Relaxed crystal structures

ScTeSe4 (C2/m), relaxed in optB86b-vdW:
{"group": "C2/m", "cell": {"a": 11.802, "b": 3.864, "c": 6.804, "beta": 94.56}, "sites": [["Sc", "2a", 0, 0, 0], ["Te", "2d", 0, 0.5, 0.5], ["Se", "4i", 0.14, 0, 0.3409], ["Se", "4i", 0.3709, 0, 0.1401]]}

AsTeSe4 (C2/m), relaxed in optB86b-vdW:
{"group": "C2/m", "cell": {"a": 12.248, "b": 3.768, "c": 6.564, "beta": 99.4}, "sites": [["As", "2a", 0, 0, 0], ["Te", "2d", 0, 0.5, 0.5], ["Se", "4i", 0.1402, 0, 0.3606], ["Se", "4i", 0.3647, 0, 0.1121]]}

ScIn2Se4 (R-3m), relaxed in optB86b-vdW:
{"group": "R-3m", "cell": {"a": 4.047, "c": 40.802}, "sites": [["Sc", "3a", 0, 0, 0], ["In", "6c", 0, 0, 0.2329], ["Se", "6c", 0, 0, 0.1317], ["Se", "6c", 0, 0, 0.2983]]}

TiTeSe (P3m1), relaxed in optB86b-vdW:
{"group": "P3m1", "cell": {"a": 3.624, "c": 6.376}, "sites": [["Ti", "1a", 0, 0, 0], ["Te", "1b", "1/3", "2/3", 0.2892], ["Se", "1c", "2/3", "1/3", 0.7753]]}

NdTe2Se (Cmcm), relaxed in optB86b-vdW:
{"group": "Cmcm", "cell": {"a": 4.237, "b": 25.246, "c": 4.338}, "sites": [["Nd", "4c", 0, 0.1775, 0.25], ["Te", "4c", 0, 0.5732, 0.25], ["Te", "4c", 0, 0.9265, 0.25], ["Se", "4c", 0, 0.2958, 0.25]]}
